Relaxed structures: amorphous Si18Te82

A learned potential made each cell by melting and quenching, and DFT then relaxed it at 0 K.

A cell of the glass, with its volume free (Si18Te82), relaxed in r2SCAN+rVV10:
100
Lattice="15.4185 0 0 0 15.4185 0 0 0 15.4185" pbc="T T T"
Te 10.274 0.892 0.008
Te 5.553 8.602 0.453
Te 4.882 12.708 0.599
Si 2.684 14.024 0.621
Te 15.12 11.608 0.718
Te 6.592 14.837 0.788
Si 12.632 1.111 0.887
Te 13.323 3.525 0.942
Te 11.07 12.842 0.899
Te 13.198 8.962 1.647
Te 9.552 4.606 1.7
Te 0.405 2.856 1.913
Te 0.759 7.639 2.016
Te 3.072 5.926 2.246
Te 7.317 11.175 2.539
Te 7.984 2.506 2.723
Te 5.413 3.624 2.824
Te 9.809 9.774 2.935
Te 1.741 13.974 2.946
Te 13.082 0.245 3.226
Te 3.579 0.807 3.162
Si 11.368 13.837 3.203
Te 6.877 7.204 3.512
Te 6.571 15.083 3.582
Te 12.571 6.95 3.677
Si 15.029 6.431 3.946
Te 3.574 9.6 3.929
Si 4.384 7.203 4.028
Te 0.144 3.993 4.433
Te 9.406 14.933 4.385
Te 12.438 12.257 4.837
Te 5.888 10.824 4.868
Si 5.72 4.254 5.313
Te 15.375 10.047 5.289
Te 11.697 3.075 5.507
Te 7.861 5.566 5.562
Te 9.64 9.11 5.569
Te 3.131 1.528 5.826
Te 3.918 5.833 6.126
Te 0.561 7.438 6.111
Si 10.589 11.373 6.305
Te 12.137 5.671 6.378
Te 8.464 12.782 6.523
Te 5.677 2.079 6.651
Te 14.845 0.788 6.837
Te 0.267 13.587 6.814
Te 9.469 2.517 7.004
Te 4.527 13.376 7.127
Te 13.642 9.064 7.285
Te 14.755 4.611 7.641
Te 7.71 10.551 8.235
Te 4.537 10.973 8.443
Te 11.961 11.095 8.436
Te 11.398 14.612 8.514
Te 10.765 8.076 8.942
Si 13.605 0.357 9.007
Te 1.737 3.563 9.033
Si 10.582 1.521 9.054
Si 1.389 13.656 9.057
Te 3.577 14.914 9.249
Te 9.91 5.385 9.371
Te 1.76 11.167 9.364
Te 14.308 6.295 9.891
Te 12.692 2.474 10.039
Te 8.828 12.15 10.355
Te 6.065 4.725 10.491
Te 8.617 1.343 10.65
Te 15.171 14.7 10.699
Si 0.95 5.131 10.777
Te 2.54 7.034 11.377
Te 6.844 8.519 11.424
Te 11.046 8.798 11.6
Si 7.978 3.606 11.681
Si 9.508 5.352 11.837
Te 14.641 11.097 11.757
Te 4.147 3.435 11.959
Si 7.43 10.891 12.069
Te 5.204 12.098 12.128
Si 8.979 7.581 12.467
Te 3.129 15.253 12.625
Te 0.373 3.645 12.739
Te 6.126 14.643 12.747
Te 14.837 8.393 12.839
Te 8.972 13.757 12.941
Te 12.385 12.069 12.953
Te 11.322 4.416 13.332
Si 2.525 6.64 13.847
Te 7.35 2.86 14.016
Te 8.705 11.23 14.221
Te 1.427 12.759 14.236
Te 4.037 4.716 14.512
Te 0.214 5.754 14.541
Te 12.545 8.13 14.464
Te 3.096 8.97 14.599
Te 14.237 15.405 14.725
Te 6.665 6.27 14.807
Te 9.122 7.937 14.948
Si 9.706 3.315 14.967
Te 2.944 0.968 15.135
Si 13.32 13.068 15.115

A cell of the glass, with its volume free (Si18Te82), relaxed in r2SCAN+rVV10:
100
Lattice="15.2927 0 0 0 15.2927 0 0 0 15.2927" pbc="T T T"
Te 2.6 4.858 0.052
Te 9.45 14.06 0.098
Te 12.72 3.179 0.202
Si 7.243 8.517 0.328
Te 5.055 14.899 0.261
Si 12.65 7.568 0.476
Te 12.367 10.067 0.595
Te 7.861 10.944 0.631
Te 4.693 8.473 0.794
Te 1.41 9.361 0.75
Te 9.796 2.879 0.96
Te 0.984 2.153 1.306
Te 12.842 14.983 1.741
Te 1.293 13.384 1.929
Te 7.353 14.513 1.858
Te 8.649 7.309 2.149
Te 6.975 2.526 2.265
Si 15.244 0.159 2.461
Si 13.016 4.317 2.494
Te 12.612 6.795 2.865
Te 6.42 10.806 2.981
Te 6.071 5.056 3.172
Si 1.138 9.528 3.183
Te 0.013 3.783 3.427
Te 14.109 10.437 3.602
Te 10.58 11.752 3.552
Te 3.714 3.819 3.885
Si 7.778 8.895 3.961
Te 11.274 3.428 4.074
Te 1.309 7.244 4.298
Si 2.288 13.201 4.253
Te 2.943 10.78 4.501
Te 4.451 14.498 4.695
Te 11.916 0.553 4.808
Te 0.096 0.9 4.909
Te 7.747 2.29 4.997
Si 9.601 9.96 5.077
Te 9.129 15.257 5.105
Te 5.893 8.054 5.476
Te 11.836 13.023 5.696
Te 9.485 6.281 5.819
Te 0.488 13.596 5.945
Te 13.111 4.852 5.995
Te 11.303 8.365 6.09
Te 14.301 10.194 6.389
Te 4.279 3.328 6.55
Si 0.436 8.097 6.494
Te 8.671 11.382 6.98
Te 3.724 0.553 7.072
Si 7.675 7.399 7.161
Te 1.598 4.643 7.392
Te 5.359 11.921 7.628
Te 2.488 8.947 7.767
Te 14.641 6.397 8.024
Te 10.195 3.303 8.088
Te 3.539 6.449 8.335
Te 8.082 14.874 8.336
Si 8.106 9.347 8.381
Te 12.522 0.134 8.632
Te 14.489 2.135 8.603
Te 3.248 13.075 8.926
Te 6.925 5.902 9.066
Te 5.833 9.775 9.423
Te 11.417 11.064 9.426
Si 9.268 1.467 9.569
Si 9.316 5.178 9.595
Te 11.1 6.959 9.915
Si 9.813 9.162 10.017
Te 3.076 1.433 10.132
Si 0.572 1.174 10.535
Te 15.208 13.996 10.523
Te 13.587 9.889 10.622
Te 2.083 10.551 10.585
Te 7.505 13.602 10.762
Te 7.352 2.345 10.915
Te 11.153 0.513 11.013
Te 3.418 4.108 11.271
Te 13.139 4.159 11.543
Te 4.757 13.778 11.487
Te 9.067 4.255 11.92
Te 4.028 7.025 12.128
Te 1.511 8.237 12.086
Te 9.411 10.122 12.304
Te 1.592 12.79 12.459
Te 15.25 2.477 12.649
Te 5.506 11.529 12.975
Te 7.572 8.112 13.125
Te 12.22 12.899 13.187
Te 13.847 10.62 13.451
Si 3.475 3.12 13.667
Te 2.369 0.886 13.841
Si 12.897 5.17 13.814
Te 9.348 1.201 14.102
Te 10.912 6.675 14.139
Te 5.869 2.577 14.304
Te 13.79 14.792 14.335
Te 6.62 5.28 14.435
Si 4.386 6.453 14.611
Te 14.743 6.731 14.648
Te 3.961 12.359 15.133

A cell of the glass, with its volume free (Si18Te82), relaxed in r2SCAN+rVV10:
100
Lattice="15.2625 0 0 0 15.2625 0 0 0 15.2625" pbc="T T T"
Te 7.841 5.115 0.139
Si 5.198 11.907 0.23
Te 3.537 3.748 0.414
Te 10.825 13.589 0.504
Te 14.572 0.841 0.714
Te 5.875 7.321 0.883
Te 12.062 4.247 0.977
Te 12.671 11.75 1.443
Te 6.722 13.588 1.401
Te 8.83 10.005 1.525
Si 2.085 9.34 1.782
Te 4.635 9.911 1.887
Si 8.967 12.502 1.912
Te 3.05 1.809 2.418
Te 14.189 3.183 2.359
Te 9.55 1.531 2.785
Te 8.453 5.475 2.837
Si 10.427 3.89 2.876
Te 5.773 1.698 3.025
Te 1.995 7.138 2.994
Te 0.472 14.796 2.969
Te 0.71 11.043 3.063
Te 13.147 14.309 3.814
Te 14.534 7.207 3.85
Te 4.42 13.443 4.064
Te 9.756 12.92 4.313
Si 15.017 9.475 4.845
Te 11.384 7.868 4.877
Te 7.057 10.18 4.905
Te 4.011 4.544 4.976
Te 11.434 4.43 5.114
Te 6.262 7.563 5.211
Si 9.171 1.462 5.303
Si 5.583 2.606 5.379
Te 12.708 10.485 5.524
Te 4.085 11.129 5.576
Te 7.843 14.57 5.578
Te 2.799 15.167 5.576
Te 0.044 1.958 6.082
Te 11.509 1.834 6.299
Te 7.797 3.355 6.301
Te 13.84 13.37 6.362
Te 1.72 12.11 6.761
Te 1.181 9.359 6.929
Te 4.959 0.85 7.076
Te 8.776 10.855 7.127
Si 3.589 5.501 7.274
Te 10.32 7.651 7.42
Te 11.297 14.127 7.473
Te 1.103 5.821 7.581
Te 4.83 7.685 7.647
Si 0.688 3.334 7.977
Te 12.136 5.685 8.486
Te 12.763 9.626 8.497
Te 7.028 10.059 9.091
Te 4.542 4.283 9.226
Te 14.296 11.935 9.304
Te 13.951 3.166 9.538
Te 5.965 12.565 9.524
Te 2.466 2.451 9.61
Te 8.155 6.083 9.73
Si 12.061 13.1 9.687
Te 9.959 2.463 9.802
Te 3.281 10.956 9.842
Te 10.19 11.431 9.978
Te 8.596 13.847 9.982
Te 0.305 14.93 10.028
Si 10.365 4.93 10.138
Te 6.362 0.986 10.643
Te 2.047 7.117 11.241
Te 14.802 5.168 11.312
Te 13.041 8.492 11.335
Te 3.048 14.698 11.429
Te 4.305 8.879 11.462
Si 8.218 2.459 11.601
Te 11.817 14.702 11.607
Te 7.104 4.737 12
Si 14.26 15.074 12.182
Te 2.712 12.182 12.482
Te 11.096 5.032 12.564
Te 13.454 11.046 12.736
Si 11.239 7.522 12.905
Te 8.926 8.52 12.862
Te 5.541 15.113 13.055
Te 2.739 2.648 13.237
Si 0.46 3.738 13.167
Te 13.707 2.135 13.259
Te 6.178 11.052 13.284
Te 8.557 12.485 13.495
Te 8.981 1.577 13.81
Si 1.935 7.193 13.783
Te 4.446 6.572 13.855
Te 14.825 13.56 14.071
Si 9.653 10.399 14.396
Te 6.452 2.592 14.688
Te 1.234 9.465 14.655
Si 11.989 10.35 14.683
Te 0.324 5.584 14.911
Te 12.261 7.881 15.195
Te 3.154 13.309 15.244

A cell of the glass, with its volume free (Si18Te82), relaxed in r2SCAN+rVV10:
100
Lattice="15.3007 0 0 0 15.3007 0 0 0 15.3007" pbc="T T T"
Te 3.149 0.798 0.199
Te 11.549 4.74 0.196
Te 9.806 8.785 0.156
Si 12.273 9.358 0.25
Te 1.911 12.39 0.327
Te 2.922 8.225 0.486
Te 8.328 2.154 0.608
Te 15.05 2.569 0.686
Si 5.087 9.527 0.842
Te 6.776 7.658 1.226
Te 6.027 14.371 1.43
Te 15.192 10.991 1.614
Si 1.764 14.547 1.682
Te 4.599 2.912 1.94
Si 12.997 3.457 1.859
Te 14.75 0.111 2.167
Te 8.759 13.91 2.25
Si 10.28 8.074 2.565
Te 12.806 8.498 2.58
Te 9.456 5.659 2.996
Te 5.523 10.83 2.966
Te 11.719 1.684 3.196
Te 2.625 7.551 3.287
Te 11.76 12.63 3.339
Si 6.848 8.747 3.52
Te 2.17 10.272 3.651
Si 5.008 14.805 3.709
Te 13.498 5.081 3.755
Te 2.426 4.226 3.877
Te 2.599 14.207 4.038
Si 5.267 1.802 4.066
Te 9.129 9.631 4.178
Te 14.477 12.945 4.334
Te 7.728 2.175 4.465
Si 8.186 14.99 4.464
Si 12.881 2.99 5.048
Te 5.867 7.116 5.179
Te 8.377 5.949 5.546
Te 6.312 13.689 5.539
Te 3.841 2.846 5.891
Te 0.759 5.276 5.923
Te 10.818 12.5 5.895
Te 14.979 1.941 6.032
Te 10.09 15.148 6.069
Te 1.464 10.84 6.239
Te 11.381 7.662 6.461
Te 13.946 14.644 6.505
Te 13.896 8.88 6.608
Te 10.993 3.399 6.685
Te 4.564 10.488 7.047
Te 2.731 6.154 7.698
Te 7.353 10.884 7.667
Si 11.693 5.545 7.828
Te 2.502 14.122 7.951
Te 5.461 0.764 8.495
Te 5.884 4.944 8.713
Te 8.076 8.408 8.698
Te 14.003 5.579 8.831
Si 3.825 12.116 8.812
Te 0.187 12.607 8.776
Te 7.418 2.685 8.9
Te 1.78 8.252 9.246
Te 11.355 0.319 9.261
Te 13.805 9.697 9.288
Te 9.788 5.492 9.523
Te 11.438 11.176 9.478
Te 14.051 2.93 9.628
Te 9.101 13.932 9.645
Te 2.491 2.485 10.201
Si 9.833 9.366 10.271
Te 2.009 11.158 10.405
Te 5.72 12.604 10.356
Si 4.416 0.968 10.841
Te 11.092 7.315 11.15
Te 13.115 14.76 11.199
Te 4.674 5.145 11.258
Te 3.678 14.017 11.814
Te 1.294 7.072 12.028
Te 8.272 10.282 12.037
Te 10.352 2.666 12.119
Si 9.348 14.224 12.134
Te 14.278 3.509 12.331
Te 6.064 1.973 12.493
Si 1.353 2.6 12.472
Si 11.189 0.329 12.575
Te 6.041 7.157 12.671
Te 3.756 9.131 12.831
Te 15.268 9.407 12.839
Te 1.207 0.201 13.316
Te 8.673 5.596 13.262
Te 7.196 14.826 13.308
Te 9.742 12.107 13.503
Te 13.278 7.768 13.836
Te 2.779 4.117 13.994
Te 5.4 11.027 14.15
Si 10.474 2.584 14.636
Te 0.598 5.66 14.717
Te 13.062 11.701 15.049
Te 11.672 0.385 15.055
Te 6.993 4.405 15.054

A cell of the glass, with its volume free (Si18Te82), relaxed in r2SCAN+rVV10:
100
Lattice="15.3501 0 0 0 15.3501 0 0 0 15.3501" pbc="T T T"
Te 9.73 4.322 0.001
Si 3.382 6.467 0.084
Te 7.673 10.811 0.231
Te 11.56 11.988 0.215
Te 5.75 7.309 0.329
Te 0.558 11.784 0.263
Te 12.497 4.941 0.568
Si 9.453 1.924 0.695
Te 13.41 9.104 1.442
Te 0.198 14.333 1.618
Si 0.376 8.209 1.791
Te 2.893 1.593 1.854
Te 4.147 12.914 1.97
Te 2.72 5.219 2.208
Te 0.007 2.036 2.327
Te 15.323 5.798 2.278
Te 5.102 8.642 2.663
Si 2.538 14.639 2.821
Te 5.904 4.509 2.893
Te 6.783 0.474 3.055
Te 9.439 1.559 3.205
Te 12.541 2.359 3.449
Te 13.444 13.322 3.359
Te 9.308 13.431 3.524
Te 8.669 7.513 3.585
Te 1.315 9.771 3.557
Si 6.294 6.81 3.929
Te 7.214 11.65 3.906
Te 11.075 11.296 4.076
Te 9.975 5.232 4.439
Te 1.287 2.708 4.834
Te 12.74 7.935 4.825
Te 12.74 0.082 5.059
Te 5.463 3.483 5.444
Te 2.594 14.679 5.351
Te 1.454 7.952 5.701
Te 6.624 0.098 5.827
Si 6.387 12.947 5.918
Te 14.261 3.791 6.004
Te 3.887 12.259 6.028
Te 5.424 6.495 6.256
Te 9.636 10.32 6.279
Si 14.512 8.801 6.43
Te 14.758 11.362 6.535
Te 11.386 6.235 6.6
Te 5.569 9.356 6.758
Te 2.93 3.787 7.113
Te 11.629 2.292 7.528
Te 7.798 12.348 7.957
Te 11.545 13.682 8.128
Te 15.282 0.221 8.173
Te 8.387 4.79 8.426
Te 4.266 1.656 8.465
Te 11.427 9.902 8.471
Si 13.179 11.768 8.455
Te 0.179 3.942 8.553
Te 9.006 1.468 8.659
Te 13.976 7.856 8.725
Si 12.835 0.429 8.776
Te 1.173 6.637 8.791
Te 8.647 7.544 8.755
Te 2.126 9.711 8.766
Si 4.569 8.913 9.056
Te 6.116 14.258 9.288
Te 4.692 6.446 9.681
Te 3.757 12.828 10.024
Si 6.854 7.483 10.52
Si 9.125 4.552 10.844
Te 6.082 9.891 10.847
Te 14.022 11.76 10.849
Te 0.893 15.182 10.764
Te 3.618 1.96 11.135
Te 11.607 4.81 11.141
Te 12.376 1.065 11.177
Te 1.379 10.886 11.238
Te 8.529 2.123 11.35
Te 11.411 7.592 11.413
Te 0.092 3.998 11.71
Si 14.738 1.561 11.845
Te 10.609 13.319 11.919
Te 9.821 10.64 12.029
Te 6.959 13.873 12.133
Te 5.455 3.803 12.184
Te 7.901 6.191 12.435
Si 4.523 13.199 12.422
Te 3.388 5.659 13.005
Te 13.633 7.931 12.995
Te 4.126 11.034 13.708
Te 3.038 14.788 13.737
Te 1.492 3.306 14.061
Te 14.803 1.31 14.317
Si 10.183 13.757 14.404
Si 9.902 10.394 14.556
Te 11.294 0.608 14.865
Te 1.739 8.373 14.992
Te 7.205 1.452 15.148
Te 7.632 13.674 15.101
Si 12.47 7.383 15.172
Si 2.85 12.674 15.151
Te 10.033 7.997 15.255

A cell of the glass, with its volume free (Si18Te82), relaxed in r2SCAN+rVV10:
100
Lattice="15.3773 0 0 0 15.3773 0 0 0 15.3773" pbc="T T T"
Te 6.34 0.58 0.038
Te 13.129 6.96 0.001
Te 11.613 2.922 0.25
Si 13.616 14.076 0.327
Te 12.042 10.622 0.439
Te 0.331 12.691 0.477
Te 10.144 14.616 0.815
Te 2.12 1.493 1.494
Te 2.153 9.326 1.539
Te 6.113 4.022 1.633
Si 8.306 13.009 1.652
Te 0.785 4.69 1.754
Te 9.659 5.991 1.864
Te 3.245 14.4 2.216
Si 5.502 0.134 2.318
Te 6.244 8.037 2.368
Te 9.504 10.984 2.44
Te 12.676 14.8 2.576
Te 4.157 11.029 2.704
Te 12.867 3.742 2.795
Si 7.38 5.865 2.906
Te 2.999 5.954 2.918
Te 14.181 10.319 3.366
Te 9.118 2.118 3.49
Si 10.497 4.263 3.496
Te 7.086 14.011 3.634
Te 5.657 2.369 3.833
Te 0.888 8.458 3.82
Te 12.289 8.405 4.068
Te 1.293 2.009 4.154
Te 7.831 9.37 4.207
Te 15.208 14.801 4.175
Te 3.264 4.092 4.914
Te 2.829 11.809 4.92
Te 11.098 1.114 5.299
Te 7.526 5.323 5.365
Te 13.59 4.918 5.533
Te 10.694 5.353 5.782
Te 4.175 7.698 5.85
Si 12.149 9.571 6.306
Te 13.642 11.612 6.255
Te 3.938 0.94 6.544
Te 13.96 0.241 6.56
Si 3.621 10.04 6.593
Te 9.781 10.375 6.749
Te 6.761 8.096 6.768
Te 14.757 2.864 7.094
Te 9.925 14.819 7.117
Te 5.763 10.764 7.713
Te 1.468 9.968 7.957
Te 6.198 0.426 8.079
Te 1.288 5.972 8.13
Te 13.111 8.043 8.105
Te 5.4 4.512 8.321
Te 9.14 3.275 8.773
Te 1.209 14.017 8.95
Te 2.27 1.188 9.089
Te 12.931 12.097 9.094
Si 10.08 0.956 9.169
Si 9.839 9.665 9.171
Si 6.737 2.627 9.313
Te 3.637 12.452 9.277
Si 1.99 7.995 9.463
Te 9.077 7.309 9.683
Si 12.114 9.794 9.656
Te 12.5 0.829 10
Te 12.839 5.475 10.193
Te 4.403 7.855 10.196
Te 8.512 11.541 10.179
Si 4.202 5.347 10.373
Te 1.785 4.589 10.553
Te 4.961 14.156 10.911
Te 8.657 15.223 10.953
Si 11.03 6.916 11.28
Te 0.567 8.181 11.563
Te 15.236 14.329 11.654
Te 6.422 2.451 11.845
Te 1.267 1.303 11.948
Te 6.814 10.248 11.943
Te 12.018 9.118 12.077
Te 1.834 10.541 12.284
Si 11.839 0.101 12.375
Te 13.529 3.917 12.411
Si 5.024 4.472 12.365
Te 11.396 12.988 12.471
Te 9.799 1.489 12.911
Te 9.95 5.769 13.228
Te 3.553 13.293 13.201
Te 2.947 3.809 13.597
Te 6.351 6.196 13.677
Te 3.508 0.731 13.818
Te 13.877 0.563 13.932
Te 4.057 9.919 14.039
Si 12.119 4.932 14.206
Te 14.479 10.7 14.348
Te 8.072 10.204 14.373
Te 6.901 12.788 14.946
Te 0.383 6.348 14.95
Te 4.171 7.317 14.952
Si 11.713 12.952 14.967
